Relaxed structures from a DFT study of C at the coincidence interface of Mo(110) with N-terminated WC-type TaN(0001)

They can include metastable forms and reference structures, such as a clean host or a free molecule. Learned potentials proposed many of the starting structures, and made any amorphous part.

A slab (Mo88N56Ta42), relaxed in r2SCAN with the first 43 atoms held:
186
Lattice="0 7.7175 0 -13.6428 0 0 0 0 34.03" pbc="T T F"
Ta -7.311 0.34 13.397
Ta -13.246 1.516 13.412
Ta -2.503 2.002 13.376
Ta -5.38 2.526 13.371
Ta -8.296 3.111 13.43
Ta -0.578 4.255 13.393
Ta -3.467 4.739 13.373
Ta -6.343 5.292 13.394
Ta -12.262 6.476 13.447
Ta -1.54 6.986 13.381
Ta -4.42 7.487 13.366
Ta -10.272 0.92 13.471
Ta -11.268 3.704 13.487
Ta -9.288 5.873 13.455
N -6.949 1.996 14.668
N -7.91 4.77 14.691
N -5.987 6.945 14.685
N -8.869 7.51 14.684
N -12.034 0.483 14.808
N -1.248 0.929 14.797
N -4.09 1.382 14.767
N -9.873 2.564 14.752
N -13.005 3.226 14.8
N -2.207 3.645 14.785
N -5.044 4.138 14.751
N -0.305 5.942 14.792
N -3.147 6.372 14.777
N -10.993 5.406 14.867
Mo -2.553 1.938 16.229
Mo -5.4 2.187 16.242
Mo -0.736 4.326 16.245
Mo -3.5 4.633 16.224
Mo -1.613 6.983 16.233
Mo -4.436 7.294 16.222
Mo -13.432 1.659 16.27
Mo -9.119 4.539 16.331
Mo -6.351 4.676 16.347
Mo -12.505 6.724 16.314
Mo -10.798 1.793 16.409
Mo -8.129 2.029 16.39
Mo -9.86 7.12 16.393
Mo -7.203 7.239 16.376
Mo -11.783 4.179 16.456
N -1.13 0.95 6.517
N -4.054 1.507 6.497
N -6.982 2.056 6.526
N -12.825 3.148 6.547
N -2.104 3.709 6.506
N -5.03 4.263 6.503
N -7.956 4.809 6.543
N -0.156 5.908 6.531
N -3.079 6.467 6.499
N -6.006 7.019 6.512
N -11.852 0.388 6.557
N -9.904 2.596 6.564
N -10.878 5.349 6.565
N -8.931 7.561 6.554
Ta -2.456 2.038 7.529
Ta -5.387 2.59 7.528
Ta -3.432 4.795 7.524
Ta -6.365 5.345 7.542
Ta -1.482 6.996 7.541
Ta -4.409 7.552 7.521
Ta -7.343 0.381 7.556
Ta -10.27 0.921 7.597
Ta -13.18 1.476 7.572
Ta -8.321 3.134 7.576
Ta -11.241 3.676 7.6
Ta -0.509 4.237 7.557
Ta -9.296 5.886 7.591
Ta -12.211 6.434 7.587
N -1.173 0.915 9.124
N -4.11 1.458 9.103
N -7.05 2.009 9.132
N -2.151 3.669 9.113
N -5.091 4.213 9.109
N -8.026 4.768 9.15
N -0.197 5.879 9.139
N -3.129 6.421 9.105
N -6.072 6.968 9.118
N -11.9 0.367 9.166
N -9.968 2.568 9.173
N -12.867 3.125 9.156
N -10.934 5.325 9.175
N -8.999 7.526 9.162
Ta -7.361 0.352 10.521
Ta -13.202 1.473 10.536
Ta -2.483 2.011 10.493
Ta -5.409 2.554 10.493
Ta -8.336 3.113 10.542
Ta -0.533 4.226 10.519
Ta -3.458 4.762 10.489
Ta -6.385 5.311 10.509
Ta -1.508 6.977 10.504
Ta -4.433 7.515 10.486
Ta -10.284 0.916 10.566
Ta -11.256 3.676 10.572
Ta -9.31 5.872 10.559
Ta -12.229 6.434 10.555
N -4.101 1.441 11.929
N -2.164 3.663 11.944
N -5.074 4.197 11.937
N -3.132 6.407 11.932
N -6.044 6.954 11.939
N -11.914 0.386 12.007
N -1.191 0.92 11.956
N -7.022 2.002 11.95
N -9.959 2.572 12.016
N -12.885 3.146 11.994
N -8.001 4.765 11.974
N -10.94 5.336 12.027
N -0.218 5.894 11.973
N -8.981 7.523 11.99
Mo -0.844 0.587 18.499
Mo -6.308 0.714 18.497
Mo -3.578 0.69 18.473
Mo -1.767 3.201 18.492
Mo -7.243 3.282 18.497
Mo -4.485 3.282 18.481
Mo -13.588 5.703 18.544
Mo -8.165 5.828 18.529
Mo -2.667 5.808 18.475
Mo -5.402 5.857 18.479
Mo -11.8 0.553 18.598
Mo -9.059 0.66 18.604
Mo -12.706 3.115 18.617
Mo -9.972 3.194 18.625
Mo -10.876 5.73 18.613
Mo -5.419 1.986 20.741
Mo -2.691 1.955 20.73
Mo -3.607 4.543 20.729
Mo -4.507 7.125 20.733
Mo -1.788 7.088 20.74
Mo -13.619 1.927 20.77
Mo -10.863 1.913 20.813
Mo -8.132 1.948 20.796
Mo -11.788 4.484 20.812
Mo -9.033 4.506 20.803
Mo -0.882 4.514 20.756
Mo -6.321 4.55 20.762
Mo -12.696 7.063 20.788
Mo -9.948 7.061 20.798
Mo -7.222 7.104 20.778
Mo -3.606 0.649 22.948
Mo -11.79 0.644 22.995
Mo -0.88 0.645 22.968
Mo -9.043 0.66 23.021
Mo -6.327 0.66 22.987
Mo -12.699 3.218 22.998
Mo -9.953 3.237 23.025
Mo -7.22 3.249 23.023
Mo -4.511 3.221 22.967
Mo -1.803 3.222 22.973
Mo -13.62 5.789 22.984
Mo -10.863 5.794 23.024
Mo -8.142 5.807 23.029
Mo -5.438 5.79 22.991
Mo -2.698 5.794 22.959
Mo -4.481 7.087 25.146
Mo -13.618 1.938 25.222
Mo -8.135 1.942 25.211
Mo -2.682 1.938 25.18
Mo -5.427 1.961 25.211
Mo -11.793 4.515 25.24
Mo -3.624 4.53 25.219
Mo -0.882 4.511 25.22
Mo -12.705 7.082 25.222
Mo -9.955 7.058 25.241
Mo -1.784 7.091 25.227
Mo -10.881 1.935 25.254
Mo -9.024 4.496 25.272
Mo -6.33 4.515 25.263
Mo -7.171 7.063 25.292
Mo -8.972 0.604 27.262
Mo -3.697 0.619 27.318
Mo -10.047 3.121 27.286
Mo -12.705 3.2 27.347
Mo -4.374 3.228 27.292
Mo -1.816 3.229 27.338
Mo -10.966 5.787 27.317
Mo -2.715 5.833 27.303
Mo -11.848 0.599 27.35
Mo -0.877 0.665 27.35
Mo -13.61 5.763 27.356
Mo -6.671 1.578 27.532
Mo -5.873 7.025 27.486

A slab (CMo89N56Ta42), relaxed in r2SCAN with the first 43 atoms held:
188
Lattice="0 7.7175 0 -13.6428 0 0 0 0 34.03" pbc="T T F"
Ta -7.311 0.34 13.397
Ta -13.247 1.516 13.412
Ta -2.503 2.002 13.376
Ta -5.38 2.527 13.371
Ta -8.296 3.112 13.43
Ta -0.578 4.255 13.393
Ta -3.467 4.739 13.373
Ta -6.343 5.292 13.394
Ta -12.262 6.477 13.447
Ta -1.54 6.986 13.381
Ta -4.421 7.488 13.366
Ta -10.272 0.92 13.471
Ta -11.268 3.704 13.487
Ta -9.288 5.874 13.455
N -6.949 1.996 14.668
N -7.91 4.771 14.691
N -5.987 6.945 14.685
N -8.869 7.511 14.684
N -12.034 0.483 14.808
N -1.248 0.929 14.797
N -4.09 1.382 14.767
N -9.873 2.564 14.752
N -13.005 3.226 14.801
N -2.207 3.646 14.785
N -5.044 4.138 14.751
N -0.305 5.943 14.792
N -3.147 6.373 14.777
N -10.993 5.407 14.867
Mo -2.553 1.939 16.229
Mo -5.4 2.187 16.242
Mo -0.736 4.326 16.245
Mo -3.5 4.634 16.224
Mo -1.613 6.983 16.233
Mo -4.436 7.294 16.222
Mo -13.432 1.659 16.27
Mo -9.119 4.539 16.331
Mo -6.352 4.677 16.347
Mo -12.505 6.724 16.314
Mo -10.798 1.793 16.408
Mo -8.129 2.03 16.39
Mo -9.86 7.12 16.394
Mo -7.203 7.239 16.376
Mo -11.783 4.179 16.456
C -3.208 6.097 5.038
N -3.086 6.5 6.167
N -1.182 0.929 6.513
N -4.053 1.456 6.497
N -7.014 2.068 6.54
N -12.837 3.131 6.543
N -2.118 3.741 6.483
N -5.071 4.272 6.49
N -8.005 4.796 6.537
N -0.202 5.902 6.529
N -6.017 6.999 6.505
N -11.86 0.394 6.573
N -9.924 2.587 6.567
N -10.894 5.336 6.571
N -8.946 7.559 6.565
Ta -2.471 2.066 7.489
Ta -5.35 2.565 7.537
Ta -0.516 4.229 7.523
Ta -6.361 5.335 7.5
Ta -7.31 0.382 7.552
Ta -10.274 0.916 7.602
Ta -13.217 1.448 7.575
Ta -8.318 3.129 7.572
Ta -11.258 3.675 7.59
Ta -3.458 4.752 7.575
Ta -9.303 5.894 7.588
Ta -12.242 6.439 7.592
Ta -1.444 7.005 7.613
Ta -4.455 7.564 7.599
N -3.122 6.434 9.044
N -1.144 0.907 9.137
N -4.131 1.46 9.125
N -7.05 2.009 9.142
N -2.168 3.661 9.111
N -5.066 4.202 9.106
N -8.021 4.765 9.141
N -0.186 5.901 9.146
N -6.063 6.991 9.119
N -11.899 0.364 9.177
N -9.97 2.563 9.166
N -12.87 3.129 9.152
N -10.937 5.322 9.171
N -9.003 7.518 9.162
Ta -7.364 0.352 10.523
Ta -13.199 1.475 10.539
Ta -2.483 2.007 10.488
Ta -5.412 2.554 10.499
Ta -8.336 3.112 10.541
Ta -0.536 4.229 10.512
Ta -3.455 4.765 10.485
Ta -6.381 5.312 10.5
Ta -1.506 6.979 10.508
Ta -4.431 7.516 10.491
Ta -10.286 0.914 10.568
Ta -11.258 3.675 10.57
Ta -9.31 5.869 10.557
Ta -12.226 6.434 10.56
N -4.1 1.442 11.93
N -2.164 3.663 11.94
N -5.073 4.2 11.936
N -3.131 6.407 11.936
N -6.044 6.952 11.937
N -11.913 0.386 12.009
N -1.191 0.92 11.957
N -7.025 2.002 11.951
N -9.959 2.573 12.015
N -12.886 3.148 11.994
N -7.999 4.765 11.971
N -10.939 5.334 12.027
N -0.218 5.893 11.974
N -8.983 7.521 11.99
Mo -0.846 0.586 18.5
Mo -6.305 0.712 18.494
Mo -3.575 0.688 18.474
Mo -1.766 3.199 18.496
Mo -7.24 3.283 18.494
Mo -4.483 3.28 18.48
Mo -13.589 5.703 18.544
Mo -8.165 5.828 18.525
Mo -2.664 5.805 18.477
Mo -5.4 5.855 18.477
Mo -11.802 0.551 18.596
Mo -9.061 0.661 18.605
Mo -12.706 3.113 18.619
Mo -9.973 3.195 18.625
Mo -10.877 5.729 18.612
Mo -5.415 1.982 20.74
Mo -2.687 1.954 20.735
Mo -3.601 4.541 20.729
Mo -4.5 7.121 20.733
Mo -1.786 7.086 20.745
Mo -13.616 1.924 20.777
Mo -10.867 1.918 20.818
Mo -8.127 1.941 20.788
Mo -11.796 4.487 20.81
Mo -9.035 4.5 20.796
Mo -6.317 4.547 20.76
Mo -0.881 4.51 20.762
Mo -12.7 7.063 20.787
Mo -9.953 7.063 20.802
Mo -7.216 7.101 20.769
Mo -11.791 0.642 23.009
Mo -3.604 0.647 22.955
Mo -0.88 0.647 22.986
Mo -9.043 0.657 23.005
Mo -6.32 0.656 22.98
Mo -12.7 3.216 23.009
Mo -9.965 3.224 23.009
Mo -7.22 3.243 23.009
Mo -4.507 3.219 22.973
Mo -1.798 3.222 22.983
Mo -13.618 5.791 22.999
Mo -10.867 5.793 23.018
Mo -8.137 5.808 23.014
Mo -5.426 5.787 22.982
Mo -2.693 5.794 22.965
Mo -13.61 1.939 25.246
Mo -8.146 1.924 25.179
Mo -5.435 1.954 25.214
Mo -2.691 1.955 25.2
Mo -11.787 4.503 25.249
Mo -3.623 4.54 25.223
Mo -0.877 4.514 25.235
Mo -9.964 7.061 25.229
Mo -7.197 7.069 25.235
Mo -4.494 7.092 25.156
Mo -1.795 7.105 25.241
Mo -10.863 1.91 25.264
Mo -9.026 4.48 25.252
Mo -6.316 4.51 25.267
Mo -12.7 7.077 25.251
Mo -3.684 0.711 27.341
Mo -9.954 3.152 27.327
Mo -1.811 3.235 27.341
Mo -4.41 3.291 27.315
Mo -8.246 5.702 27.335
Mo -2.716 5.858 27.312
Mo -11.783 0.615 27.365
Mo -8.975 0.562 27.359
Mo -0.889 0.68 27.356
Mo -12.671 3.236 27.362
Mo -10.861 5.775 27.354
Mo -0.002 5.78 27.357
Mo -6.751 1.777 27.519
Mo -5.88 7.174 27.526

A slab (CMo88N56Ta42), relaxed in r2SCAN with the first 43 atoms held:
187
Lattice="0 7.7175 0 -13.6428 0 0 0 0 34.03" pbc="T T F"
Ta -7.311 0.34 13.397
Ta -13.247 1.516 13.412
Ta -2.503 2.002 13.376
Ta -5.38 2.527 13.371
Ta -8.296 3.112 13.43
Ta -0.578 4.255 13.393
Ta -3.467 4.739 13.373
Ta -6.343 5.292 13.394
Ta -12.262 6.477 13.447
Ta -1.54 6.986 13.381
Ta -4.421 7.488 13.366
Ta -10.272 0.92 13.471
Ta -11.268 3.704 13.487
Ta -9.288 5.874 13.455
N -6.949 1.996 14.668
N -7.91 4.771 14.691
N -5.987 6.945 14.685
N -8.869 7.511 14.684
N -12.034 0.483 14.808
N -1.248 0.929 14.797
N -4.09 1.382 14.767
N -9.873 2.564 14.752
N -13.005 3.226 14.801
N -2.207 3.646 14.785
N -5.044 4.138 14.751
N -0.305 5.943 14.792
N -3.147 6.373 14.777
N -10.993 5.407 14.867
Mo -2.553 1.939 16.229
Mo -5.4 2.187 16.242
Mo -0.736 4.326 16.245
Mo -3.5 4.634 16.224
Mo -1.613 6.983 16.233
Mo -4.436 7.294 16.222
Mo -13.432 1.659 16.27
Mo -9.119 4.539 16.331
Mo -6.352 4.677 16.347
Mo -12.505 6.724 16.314
Mo -10.798 1.793 16.408
Mo -8.129 2.03 16.39
Mo -9.86 7.12 16.394
Mo -7.203 7.239 16.376
Mo -11.783 4.179 16.456
N -1.131 0.949 6.517
N -4.055 1.506 6.498
N -6.983 2.056 6.526
N -12.826 3.148 6.547
N -2.105 3.708 6.507
N -5.031 4.263 6.503
N -7.957 4.809 6.543
N -0.157 5.907 6.531
N -3.08 6.466 6.499
N -6.007 7.019 6.512
N -11.853 0.388 6.557
N -9.905 2.596 6.564
N -10.879 5.349 6.565
N -8.931 7.561 6.554
Ta -2.457 2.037 7.529
Ta -5.387 2.59 7.528
Ta -3.433 4.795 7.524
Ta -6.365 5.344 7.542
Ta -1.482 6.996 7.541
Ta -4.41 7.551 7.521
Ta -7.344 0.38 7.556
Ta -10.271 0.921 7.597
Ta -13.181 1.476 7.572
Ta -8.321 3.133 7.576
Ta -11.241 3.676 7.6
Ta -0.509 4.236 7.557
Ta -9.297 5.885 7.591
Ta -12.211 6.433 7.588
N -1.173 0.915 9.124
N -4.11 1.458 9.104
N -7.05 2.009 9.132
N -2.151 3.668 9.113
N -5.091 4.213 9.109
N -8.026 4.767 9.15
N -0.197 5.879 9.139
N -3.129 6.421 9.106
N -6.071 6.968 9.118
N -11.9 0.367 9.166
N -9.968 2.568 9.173
N -12.867 3.125 9.156
N -10.934 5.325 9.175
N -8.999 7.526 9.162
Ta -7.361 0.352 10.521
Ta -13.203 1.473 10.536
Ta -2.483 2.011 10.494
Ta -5.409 2.554 10.493
Ta -8.336 3.112 10.542
Ta -0.533 4.226 10.519
Ta -3.458 4.762 10.489
Ta -6.385 5.311 10.509
Ta -1.508 6.977 10.504
Ta -4.433 7.515 10.487
Ta -10.284 0.916 10.566
Ta -11.256 3.676 10.572
Ta -9.31 5.872 10.558
Ta -12.229 6.434 10.555
N -4.101 1.441 11.929
N -2.164 3.663 11.944
N -5.074 4.197 11.937
N -3.132 6.407 11.933
N -6.044 6.954 11.939
N -11.914 0.385 12.007
N -1.191 0.92 11.955
N -7.023 2.002 11.95
N -9.959 2.572 12.016
N -12.885 3.145 11.994
N -8.001 4.765 11.973
N -10.94 5.336 12.027
N -0.218 5.894 11.973
N -8.981 7.523 11.99
Mo -0.848 0.582 18.498
Mo -6.311 0.708 18.501
Mo -3.58 0.687 18.474
Mo -1.773 3.203 18.486
Mo -7.247 3.278 18.499
Mo -4.488 3.275 18.483
Mo -13.589 5.702 18.538
Mo -8.169 5.825 18.534
Mo -2.67 5.805 18.473
Mo -5.407 5.852 18.488
Mo -11.802 0.551 18.593
Mo -9.059 0.656 18.61
Mo -12.708 3.115 18.616
Mo -9.967 3.192 18.625
Mo -10.871 5.728 18.608
Mo -13.638 1.936 20.744
Mo -2.699 1.94 20.734
Mo -5.424 1.976 20.74
Mo -3.608 4.53 20.725
Mo -4.507 7.114 20.732
Mo -1.794 7.081 20.737
Mo -10.841 1.926 20.812
Mo -8.122 1.936 20.809
Mo -11.79 4.492 20.804
Mo -9.036 4.507 20.808
Mo -6.322 4.543 20.759
Mo -0.898 4.511 20.753
Mo -12.702 7.05 20.771
Mo -9.952 7.071 20.82
Mo -7.23 7.106 20.79
Mo -11.898 0.714 22.892
Mo -6.316 0.628 23.006
Mo -3.612 0.633 22.961
Mo -0.903 0.635 22.978
Mo -12.721 3.243 22.968
Mo -9.969 3.235 22.995
Mo -7.244 3.182 23.023
Mo -4.515 3.206 22.973
Mo -1.799 3.213 22.965
Mo -13.615 5.791 22.984
Mo -8.112 5.755 23.024
Mo -5.414 5.764 22.979
Mo -2.7 5.782 22.97
Mo -10.845 5.829 23.064
Mo -9.082 0.589 23.154
C -10.638 7.552 24.39
Mo -13.623 1.916 25.223
Mo -10.915 1.949 25.166
Mo -5.416 1.921 25.241
Mo -2.689 1.903 25.205
Mo -11.794 4.484 25.229
Mo -6.316 4.468 25.25
Mo -3.59 4.475 25.216
Mo -0.864 4.501 25.225
Mo -7.188 7.045 25.238
Mo -4.491 7.042 25.21
Mo -1.762 7.056 25.226
Mo -8.084 2.009 25.264
Mo -9.043 4.522 25.274
Mo -12.538 7.077 25.254
Mo -9.646 7.631 26.242
Mo -6.304 0.511 27.268
Mo -3.616 0.627 27.35
Mo -0.867 0.597 27.337
Mo -10.146 3.057 27.298
Mo -4.415 3.173 27.328
Mo -8.15 5.73 27.287
Mo -5.377 5.799 27.306
Mo -2.674 5.799 27.348
Mo -12.66 3.129 27.363
Mo -1.831 3.195 27.351
Mo -10.95 5.574 27.416
Mo -13.603 5.69 27.383
Mo -11.907 0.544 27.463

A slab (Mo88N56Ta42), relaxed in r2SCAN with the first 43 atoms held:
186
Lattice="0 7.7175 0 -13.6428 0 0 0 0 34.03" pbc="T T F"
Ta -7.311 0.34 13.397
Ta -13.246 1.516 13.412
Ta -2.503 2.002 13.376
Ta -5.38 2.526 13.371
Ta -8.296 3.111 13.43
Ta -0.578 4.255 13.393
Ta -3.467 4.739 13.373
Ta -6.343 5.292 13.394
Ta -12.262 6.476 13.447
Ta -1.54 6.986 13.381
Ta -4.42 7.487 13.366
Ta -10.272 0.92 13.471
Ta -11.268 3.704 13.487
Ta -9.288 5.873 13.455
N -6.949 1.996 14.668
N -7.91 4.77 14.691
N -5.987 6.945 14.685
N -8.869 7.51 14.684
N -12.034 0.483 14.808
N -1.248 0.929 14.797
N -4.09 1.382 14.767
N -9.873 2.564 14.752
N -13.005 3.226 14.8
N -2.207 3.645 14.785
N -5.044 4.138 14.751
N -0.305 5.942 14.792
N -3.147 6.372 14.777
N -10.993 5.406 14.867
Mo -2.553 1.938 16.229
Mo -5.4 2.187 16.242
Mo -0.736 4.326 16.245
Mo -3.5 4.633 16.224
Mo -1.613 6.983 16.233
Mo -4.436 7.294 16.222
Mo -13.432 1.659 16.27
Mo -9.119 4.539 16.331
Mo -6.351 4.676 16.347
Mo -12.505 6.724 16.314
Mo -10.798 1.793 16.409
Mo -8.129 2.029 16.39
Mo -9.86 7.12 16.393
Mo -7.203 7.239 16.376
Mo -11.783 4.179 16.456
N -1.13 0.949 6.517
N -4.054 1.506 6.498
N -6.982 2.057 6.526
N -12.825 3.148 6.547
N -2.104 3.708 6.507
N -5.03 4.263 6.503
N -7.956 4.81 6.543
N -0.156 5.907 6.531
N -3.079 6.466 6.499
N -6.006 7.019 6.512
N -11.852 0.388 6.557
N -9.904 2.596 6.564
N -10.878 5.349 6.565
N -8.931 7.561 6.555
Ta -2.457 2.037 7.529
Ta -5.387 2.59 7.528
Ta -3.432 4.795 7.524
Ta -6.365 5.345 7.542
Ta -1.482 6.996 7.541
Ta -4.409 7.552 7.521
Ta -7.343 0.38 7.557
Ta -10.27 0.921 7.597
Ta -13.181 1.476 7.572
Ta -8.321 3.134 7.576
Ta -11.241 3.676 7.6
Ta -0.509 4.237 7.557
Ta -9.296 5.886 7.591
Ta -12.211 6.434 7.588
N -1.173 0.915 9.124
N -4.11 1.458 9.104
N -7.05 2.009 9.132
N -2.151 3.669 9.113
N -5.091 4.213 9.109
N -8.026 4.768 9.15
N -0.197 5.879 9.139
N -3.129 6.421 9.105
N -6.071 6.968 9.118
N -11.9 0.367 9.166
N -9.968 2.568 9.173
N -12.867 3.125 9.156
N -10.934 5.325 9.175
N -8.999 7.526 9.162
Ta -7.361 0.352 10.521
Ta -13.203 1.473 10.536
Ta -2.483 2.011 10.493
Ta -5.409 2.554 10.493
Ta -8.336 3.112 10.542
Ta -0.534 4.226 10.519
Ta -3.458 4.762 10.489
Ta -6.385 5.311 10.509
Ta -1.508 6.977 10.504
Ta -4.433 7.515 10.487
Ta -10.284 0.916 10.566
Ta -11.256 3.676 10.572
Ta -9.31 5.872 10.559
Ta -12.229 6.434 10.555
N -4.101 1.441 11.929
N -2.164 3.663 11.944
N -5.073 4.197 11.937
N -3.132 6.407 11.932
N -6.044 6.954 11.939
N -11.914 0.386 12.007
N -1.191 0.92 11.955
N -7.022 2.002 11.95
N -9.959 2.572 12.016
N -12.885 3.145 11.994
N -8.001 4.765 11.974
N -10.94 5.336 12.027
N -0.218 5.894 11.973
N -8.982 7.523 11.99
Mo -0.845 0.588 18.502
Mo -6.308 0.713 18.497
Mo -3.578 0.691 18.474
Mo -1.765 3.201 18.491
Mo -7.243 3.284 18.497
Mo -4.484 3.281 18.48
Mo -13.587 5.707 18.539
Mo -8.167 5.827 18.526
Mo -2.665 5.809 18.474
Mo -5.402 5.856 18.482
Mo -11.801 0.553 18.595
Mo -9.062 0.659 18.607
Mo -12.704 3.115 18.62
Mo -9.97 3.194 18.626
Mo -10.875 5.73 18.613
Mo -5.423 1.986 20.739
Mo -2.695 1.951 20.733
Mo -3.608 4.54 20.726
Mo -4.502 7.123 20.726
Mo -1.788 7.086 20.735
Mo -13.614 1.925 20.772
Mo -10.857 1.918 20.82
Mo -8.126 1.947 20.799
Mo -11.794 4.49 20.802
Mo -9.034 4.503 20.804
Mo -0.889 4.512 20.755
Mo -6.32 4.553 20.756
Mo -12.695 7.063 20.784
Mo -9.949 7.07 20.809
Mo -7.223 7.107 20.773
Mo -11.784 0.649 23.014
Mo -6.309 0.646 22.985
Mo -9.033 0.666 23.043
Mo -3.613 0.653 22.953
Mo -0.883 0.65 22.968
Mo -12.697 3.226 22.99
Mo -9.974 3.23 23.012
Mo -7.242 3.212 23.031
Mo -4.519 3.227 22.973
Mo -1.797 3.226 22.958
Mo -13.618 5.8 22.981
Mo -10.863 5.806 23.017
Mo -8.138 5.799 23.03
Mo -5.431 5.791 22.98
Mo -2.703 5.797 22.96
Mo -8.138 1.936 25.199
Mo -5.427 1.94 25.239
Mo -2.692 1.925 25.193
Mo -13.615 1.961 25.206
Mo -11.797 4.549 25.21
Mo -3.603 4.506 25.207
Mo -0.879 4.514 25.209
Mo -12.7 7.096 25.224
Mo -4.499 7.053 25.19
Mo -1.787 7.092 25.204
Mo -10.862 1.938 25.261
Mo -9.023 4.494 25.266
Mo -6.33 4.498 25.27
Mo -9.953 7.097 25.291
Mo -7.26 7.096 25.26
Mo -8.142 5.779 27.244
Mo -6.139 0.53 27.339
Mo -11.913 0.665 27.328
Mo -0.851 0.675 27.339
Mo -4.402 3.217 27.314
Mo -1.823 3.21 27.334
Mo -13.626 5.755 27.337
Mo -10.898 5.767 27.332
Mo -5.395 5.829 27.324
Mo -2.683 5.846 27.334
Mo -3.638 0.651 27.357
Mo -12.668 3.229 27.368
Mo -10.16 3.347 27.35
